Relaxed point defects in Ba2V2O7 (P-1)

Each is one defect in a periodic cell, named by the atoms that it adds and removes. Nearby atoms may have rearranged, and its site needn't be the most stable one. Unless it was free, the lattice is the bulk crystal's, which may come from another functional.

One O vacancy (Ba16O55V16), relaxed in r2SCAN:
87
Lattice="7.2893 -7.3432 -0.0015 7.3829 7.3445 -0.0112 7.9548 9.5299 13.3716" pbc="T T T"
O 12.505 0.649 0.163
O 5.149 0.587 0.272
O 7.215 -2.23 0.603
O 10.298 2.448 0.621
O 7.277 5.091 0.623
O 2.936 2.398 0.705
V 8.46 -1.192 1.094
V 8.493 6.148 1.145
V 4.234 1.636 1.436
V 11.58 1.665 1.351
Ba 4.867 -1.836 1.936
Ba 12.21 -1.849 1.895
O 7.815 0.028 2.028
Ba 8.001 -4.546 2.145
O 9.468 -2.115 2.084
Ba 8.067 2.78 2.115
O 7.788 7.34 2.073
O 5.272 2.759 2.167
O 12.596 2.769 2.156
O 9.481 5.229 2.16
O 10.986 0.631 2.532
O 3.691 0.617 2.65
O 14.133 4.796 3.942
O 6.585 4.41 4.214
O 17.091 3.27 4.344
Ba 9.085 -1.015 4.548
O 9.664 3.367 4.463
O 11.8 -1.105 4.593
O 11.875 6.08 4.64
O 7.64 1.571 4.661
O 14.937 1.633 4.711
Ba 9.081 6.165 4.7
Ba 4.955 1.744 4.798
Ba 12.27 1.66 4.762
V 13.191 5.243 5.274
V 5.592 5.173 5.36
V 16.285 2.317 5.48
V 8.846 2.372 5.525
O 10.034 8.366 5.89
O 9.937 1.168 5.969
O 12.724 3.894 6.146
O 14.227 6.335 6.289
O 4.648 3.985 6.48
O 6.803 6.095 6.474
O 8.319 3.244 7.038
O 16.007 3.221 6.986
O 17.176 5.733 7.133
O 9.926 5.613 7.251
O 12.651 1.042 7.369
V 17.661 4.137 7.358
O 12.712 8.448 7.448
V 13.765 7.173 7.832
V 6.38 7.102 7.878
V 9.4 4.272 8.09
Ba 17.707 7.841 8.544
Ba 13.492 3.231 8.618
Ba 10.311 7.896 8.565
O 10.692 3.374 8.714
O 7.66 7.839 8.708
O 15.028 7.83 8.732
O 12.957 6.131 8.849
Ba 13.48 10.656 8.842
O 10.736 10.839 8.916
O 12.871 13.555 8.976
O 8.464 4.729 9.422
O 11.659 8.842 10.796
O 18.965 8.839 10.755
O 13.093 4.333 11.116
O 17.269 6.73 11.124
O 14.819 2.262 11.216
O 9.966 6.764 11.172
Ba 14.445 6.875 11.333
O 14.793 9.57 11.31
O 13.118 11.689 11.296
Ba 14.553 14.123 11.26
Ba 17.697 11.335 11.447
Ba 10.424 11.356 11.541
V 18.316 7.825 11.922
V 10.992 7.85 11.979
V 14.084 3.44 12.15
V 14.125 10.756 12.279
O 15.28 4.521 12.665
O 19.554 7.03 12.712
O 12.228 7.04 12.762
O 15.35 11.797 12.791
O 17.393 8.91 13.038
O 10.07 8.919 13.116
